Relaxed structures: Fm-3m NaBr(100) on I4/mmm Ca4Bi2O(001)

5 cells of NaBr(100) on 4 of Ca4Bi2O(001), with [031] along [010]; the film is strained by +1.4% and +1.4% in the plane and −0.3% along its normal. The learned potential PET-MAD placed the film on the substrate, for up to three pairs of terminations. DFT then relaxed up to 6 Å on each side of the interface, with the rest of the substrate held and the rest of the film rigid, and the same atoms of each slab alone.

The interface (24 Bi, 35 Br, 48 Ca, 35 Na and 12 O atoms), relaxed in r2SCAN+rVV10:
154
Lattice="9.4436 0 0 0 9.4436 0 0 0 56" pbc="T T F"
Ca 4.719 0 6.798
Ca 9.441 0 6.798
Ca 4.719 4.722 6.798
Ca 9.441 4.722 6.798
Bi 2.355 2.361 6.941
Bi 7.077 2.361 6.941
Bi 2.355 7.083 6.941
Bi 7.077 7.083 6.941
Ca 2.358 -0.001 9.323
Ca 7.08 -0.001 9.323
Ca 0 2.36 9.324
Ca 4.721 2.36 9.324
Ca 2.358 4.721 9.323
O 4.721 4.72 9.259
Ca 7.08 4.721 9.323
O 9.442 4.72 9.259
Ca 0 7.082 9.324
Ca 4.721 7.082 9.324
O 4.721 9.442 9.259
O 9.442 9.442 9.259
Bi 2.361 2.361 11.642
Bi 7.083 2.361 11.642
Bi 2.361 7.083 11.642
Bi 7.083 7.083 11.642
Ca 0 0 12.014
Ca 4.722 0 12.014
Ca 0 4.722 12.014
Ca 4.722 4.722 12.014
Ca 2.361 2.361 14.872
Ca 7.083 2.361 14.872
Ca 2.361 7.083 14.872
Ca 7.083 7.083 14.872
Bi 0 0 15.243
Bi 4.722 0 15.243
Bi 0 4.722 15.243
Bi 4.722 4.722 15.243
Ca 2.361 0 17.559
Ca 7.083 0 17.559
Ca 0 2.361 17.559
O 2.361 2.361 17.559
Ca 4.722 2.361 17.559
O 7.083 2.361 17.559
Ca 2.361 4.722 17.559
Ca 7.083 4.722 17.559
Ca 0 7.083 17.559
O 2.361 7.083 17.559
Ca 4.722 7.083 17.559
O 7.083 7.083 17.559
Bi 0 0 19.875
Bi 4.722 0 19.875
Bi 0 4.722 19.875
Bi 4.722 4.722 19.875
Ca 2.361 2.361 20.247
Ca 7.083 2.361 20.247
Ca 2.361 7.083 20.247
Ca 7.083 7.083 20.247
Ca 0 0 23.105
Ca 4.722 0 23.105
Ca 0 4.722 23.105
Ca 4.722 4.722 23.105
Bi 2.361 2.361 23.476
Bi 7.083 2.361 23.476
Bi 2.361 7.083 23.476
Bi 7.083 7.083 23.476
Ca 4.727 2.368 25.802
Ca 9.436 2.355 25.792
Ca 2.353 4.731 25.796
Ca 7.076 4.727 25.828
O 9.44 4.716 25.849
Ca 4.729 7.09 25.836
Ca 9.437 7.078 25.822
O 0.005 9.441 25.849
Ca 2.366 9.439 25.799
Ca 7.088 9.434 25.829
O 4.726 0.007 25.867
O 4.713 4.726 25.867
Bi 2.351 2.368 28.067
Bi 7.084 2.357 28.179
Bi 2.355 7.098 28.18
Bi 7.094 7.068 28.155
Ca 4.735 0.094 28.407
Ca 9.431 4.64 28.391
Ca 4.622 4.735 28.403
Ca 0.078 9.436 28.391
Na 2.269 2.467 31.298
Br 4.763 1.064 31.361
Br 9.173 3.87 31.384
Br 3.691 4.962 31.37
Br 0.874 9.373 31.374
Na 7.563 0.736 31.484
Na 0.16 6.672 31.516
Na 6.456 4.557 31.601
Na 3.974 7.777 31.55
Br 6.868 7.35 31.897
Br 7.852 0.745 34.445
Na 4.995 1.491 34.407
Br 2.234 2.506 34.393
Na 3.239 5.266 34.425
Br 0.415 6.343 34.435
Na 1.204 9.191 34.438
Na 8.921 3.526 34.454
Br 6.072 4.32 34.468
Br 3.99 8.122 34.468
Na 6.931 7.266 34.612
Na 7.888 0.632 37.398
Br 5.055 1.576 37.398
Na 2.222 2.521 37.398
Br 8.832 3.465 37.398
Na 5.999 4.409 37.398
Br 3.166 5.354 37.398
Na 0.333 6.298 37.398
Br 6.943 7.242 37.398
Na 4.11 8.187 37.398
Br 1.277 9.131 37.398
Br 7.888 0.632 40.333
Na 5.055 1.576 40.333
Br 2.222 2.521 40.333
Na 8.832 3.465 40.333
Br 5.999 4.409 40.333
Na 3.166 5.354 40.333
Br 0.333 6.298 40.333
Na 6.943 7.242 40.333
Br 4.11 8.187 40.333
Na 1.277 9.131 40.333
Na 7.888 0.632 43.269
Br 5.055 1.576 43.269
Na 2.222 2.521 43.269
Br 8.832 3.465 43.269
Na 5.999 4.409 43.269
Br 3.166 5.354 43.269
Na 0.333 6.298 43.269
Br 6.943 7.242 43.269
Na 4.11 8.187 43.269
Br 1.277 9.131 43.269
Br 7.889 0.628 46.191
Na 5.067 1.579 46.225
Br 2.223 2.517 46.191
Na 8.845 3.468 46.225
Br 6 4.405 46.191
Na 3.179 5.357 46.225
Br 0.334 6.294 46.191
Na 6.956 7.245 46.225
Br 4.111 8.183 46.191
Na 1.29 9.134 46.225
Na 7.894 0.629 49.076
Na 2.228 2.517 49.076
Na 6.005 4.406 49.076
Na 0.339 6.295 49.076
Na 4.117 8.184 49.076
Br 5.059 1.57 49.201
Br 8.836 3.459 49.201
Br 3.17 5.347 49.201
Br 6.948 7.236 49.201
Br 1.282 9.125 49.201

The strained slab of Fm-3m NaBr(100) alone (35 Br and 35 Na atoms), relaxed in r2SCAN+rVV10:
70
Lattice="9.4436 0 0 0 9.4436 0 0 0 32" pbc="T T F"
Br 5.045 1.583 7.138
Br 8.825 3.475 7.134
Br 3.163 5.374 7.142
Br 6.933 7.25 7.134
Br 1.269 9.138 7.138
Na 7.886 0.64 7.261
Na 2.216 2.538 7.262
Na 5.984 4.423 7.261
Na 0.327 6.31 7.263
Na 4.109 8.195 7.266
Br 7.873 0.641 10.14
Na 5.046 1.588 10.103
Br 2.207 2.534 10.139
Na 8.822 3.482 10.102
Br 5.989 4.419 10.14
Na 3.157 5.365 10.108
Br 0.321 6.309 10.142
Na 6.931 7.256 10.096
Br 4.096 8.2 10.146
Na 1.269 9.145 10.102
Na 7.872 0.648 13.063
Br 5.038 1.593 13.063
Na 2.205 2.537 13.063
Br 8.816 3.481 13.063
Na 5.983 4.426 13.063
Br 3.15 5.37 13.063
Na 0.317 6.314 13.063
Br 6.927 7.259 13.063
Na 4.094 8.203 13.063
Br 1.261 9.148 13.063
Br 7.872 0.648 15.999
Na 5.038 1.593 15.999
Br 2.205 2.537 15.999
Na 8.816 3.481 15.999
Br 5.983 4.426 15.999
Na 3.15 5.37 15.999
Br 0.317 6.314 15.999
Na 6.927 7.259 15.999
Br 4.094 8.203 15.999
Na 1.261 9.148 15.999
Na 7.872 0.648 18.935
Br 5.038 1.593 18.935
Na 2.205 2.537 18.935
Br 8.816 3.481 18.935
Na 5.983 4.426 18.935
Br 3.15 5.37 18.935
Na 0.317 6.314 18.935
Br 6.927 7.259 18.935
Na 4.094 8.203 18.935
Br 1.261 9.148 18.935
Br 7.872 0.644 21.856
Na 5.051 1.596 21.891
Br 2.206 2.533 21.856
Na 8.829 3.484 21.891
Br 5.984 4.422 21.856
Na 3.162 5.373 21.891
Br 0.318 6.311 21.856
Na 6.94 7.262 21.891
Br 4.095 8.199 21.856
Na 1.274 9.151 21.891
Na 7.878 0.645 24.741
Na 2.212 2.534 24.741
Na 5.989 4.422 24.741
Na 0.323 6.311 24.741
Na 4.1 8.2 24.741
Br 5.043 1.586 24.866
Br 8.82 3.475 24.866
Br 3.154 5.364 24.866
Br 6.931 7.252 24.866
Br 1.265 9.141 24.866
